Relaxed surfaces of La3Pd4Zn4 (Immm)

Miller indices refer to the conventional cell with roughly a = 4.2 Å, b = 7.4 Å, c = 14.4 Å. A slab's termination, or an adsorbate's site, needn't be the most stable one. Unless it was free, the lattice is the bulk crystal's, which may come from another functional.

A (011) slab (6 La, 8 Pd and 8 Zn atoms), relaxed in RPBE:
22
Lattice="4.269 0 0 2.1345 8.2714 0 0 0 27.3705" pbc="T T F"
La 4.27 0.159 7.925
Zn 2.135 4.95 8.005
Pd 2.136 2.349 8.343
Pd 4.27 6.424 8.747
Zn 2.135 0.541 10.225
La 4.271 3.455 10.317
Zn 2.135 6.419 10.417
Pd 4.27 0.645 11.769
Pd 2.136 4.54 12.321
Zn 2.135 1.876 12.8
La 4.268 6.902 12.807
Zn 4.268 0.304 14.571
La 4.27 3.549 14.564
Pd 2.133 5.912 15.05
Pd 2.134 1.535 15.601
Zn 2.134 4.032 16.954
Zn 4.268 1.64 17.145
La 4.268 6.997 17.054
Pd 4.268 4.027 18.624
Pd 2.133 8.103 19.027
La 2.133 2.021 19.445
Zn 2.134 5.501 19.366

A (011) slab with N added as an adsorbate (12 La, 1 N, 16 Pd and 16 Zn atoms), relaxed in RPBE with the first 30 atoms held:
45
Lattice="8.5381 0 0 2.1345 8.2714 0 0 0 27.3705" pbc="T T F"
La 4.27 0.159 6.675
La 8.539 0.159 6.675
Zn 2.135 4.95 6.755
Zn 6.404 4.95 6.755
Pd 2.136 2.349 7.093
Pd 6.406 2.349 7.093
Pd 4.27 6.424 7.497
Pd 8.539 6.424 7.497
Zn 2.135 0.541 8.975
Zn 6.404 0.541 8.975
La 4.271 3.455 9.067
La 8.54 3.455 9.067
Zn 2.135 6.419 9.167
Zn 6.404 6.419 9.167
Pd 4.27 0.645 10.519
Pd 8.539 0.645 10.519
Pd 2.136 4.54 11.071
Pd 6.405 4.54 11.071
Zn 2.135 1.876 11.55
Zn 6.404 1.876 11.55
La 4.268 6.902 11.557
La 8.538 6.902 11.557
Zn 4.268 0.304 13.321
Zn 8.537 0.304 13.321
La 4.27 3.549 13.314
La 8.539 3.549 13.314
Pd 2.133 5.912 13.8
Pd 6.402 5.912 13.8
Pd 2.134 1.535 14.351
Pd 6.403 1.535 14.351
Zn 6.464 3.937 15.687
Zn 2.068 3.974 15.682
La 8.519 7.039 15.844
La 4.29 7.103 15.807
Zn 4.273 1.622 15.916
Zn 8.527 1.727 16.002
Pd 4.249 4.208 17.056
Pd 8.554 4.166 17.313
Pd 2.134 8.117 17.773
Zn 6.373 5.543 17.891
Pd 6.411 8.06 17.855
Zn 2.166 5.553 18.029
La 2.314 2.128 18.541
La 6.215 2.145 18.544
N 4.265 1.567 19.225

A (011) slab with N added as an adsorbate (12 La, 1 N, 16 Pd and 16 Zn atoms), relaxed in RPBE with the first 30 atoms held:
45
Lattice="8.5381 0 0 2.1345 8.2714 0 0 0 27.3705" pbc="T T F"
La 4.27 0.159 6.675
La 8.539 0.159 6.675
Zn 2.135 4.95 6.755
Zn 6.404 4.95 6.755
Pd 2.136 2.349 7.093
Pd 6.406 2.349 7.093
Pd 4.27 6.424 7.497
Pd 8.539 6.424 7.497
Zn 2.135 0.541 8.975
Zn 6.404 0.541 8.975
La 4.271 3.455 9.067
La 8.54 3.455 9.067
Zn 2.135 6.419 9.167
Zn 6.404 6.419 9.167
Pd 4.27 0.645 10.519
Pd 8.539 0.645 10.519
Pd 2.136 4.54 11.071
Pd 6.405 4.54 11.071
Zn 2.135 1.876 11.55
Zn 6.404 1.876 11.55
La 4.268 6.902 11.557
La 8.538 6.902 11.557
Zn 4.268 0.304 13.321
Zn 8.537 0.304 13.321
La 4.27 3.549 13.314
La 8.539 3.549 13.314
Pd 2.133 5.912 13.8
Pd 6.402 5.912 13.8
Pd 2.134 1.535 14.351
Pd 6.403 1.535 14.351
Zn 2.098 3.968 15.717
Zn 6.443 3.973 15.716
La 8.522 6.928 15.81
La 4.271 7.004 15.784
Zn 8.53 1.645 15.924
Zn 4.27 1.662 15.986
Pd 4.278 4.005 17.27
Pd 8.531 4.117 17.347
Pd 2.133 7.913 17.62
Pd 6.39 8.003 17.72
Zn 2.223 5.412 18.07
Zn 6.316 5.461 18.06
La 1.93 1.957 18.562
La 6.601 1.981 18.569
N 8.537 2.653 19.166

A (011) slab (12 La, 16 Pd and 16 Zn atoms), relaxed in RPBE with the first 30 atoms held:
44
Lattice="8.5381 0 0 2.1345 8.2714 0 0 0 27.3705" pbc="T T F"
La 4.27 0.159 6.675
La 8.539 0.159 6.675
Zn 2.135 4.95 6.755
Zn 6.404 4.95 6.755
Pd 2.136 2.349 7.093
Pd 6.406 2.349 7.093
Pd 4.27 6.424 7.497
Pd 8.539 6.424 7.497
Zn 2.135 0.541 8.975
Zn 6.404 0.541 8.975
La 4.271 3.455 9.067
La 8.54 3.455 9.067
Zn 2.135 6.419 9.167
Zn 6.404 6.419 9.167
Pd 4.27 0.645 10.519
Pd 8.539 0.645 10.519
Pd 2.136 4.54 11.071
Pd 6.405 4.54 11.071
Zn 2.135 1.876 11.55
Zn 6.404 1.876 11.55
La 4.268 6.902 11.557
La 8.538 6.902 11.557
Zn 4.268 0.304 13.321
Zn 8.537 0.304 13.321
La 4.27 3.549 13.314
La 8.539 3.549 13.314
Pd 2.133 5.912 13.8
Pd 6.402 5.912 13.8
Pd 2.134 1.535 14.351
Pd 6.403 1.535 14.351
Zn 2.136 4.031 15.711
Zn 6.405 4.03 15.711
La 4.269 7.013 15.805
La 8.538 7.015 15.807
Zn 4.268 1.646 15.899
Zn 8.536 1.648 15.899
Pd 4.273 4.035 17.387
Pd 8.541 4.032 17.385
Pd 2.134 8.103 17.784
Pd 6.404 8.104 17.784
Zn 2.141 5.501 18.123
Zn 6.413 5.501 18.125
La 2.131 2.027 18.202
La 6.402 2.027 18.204
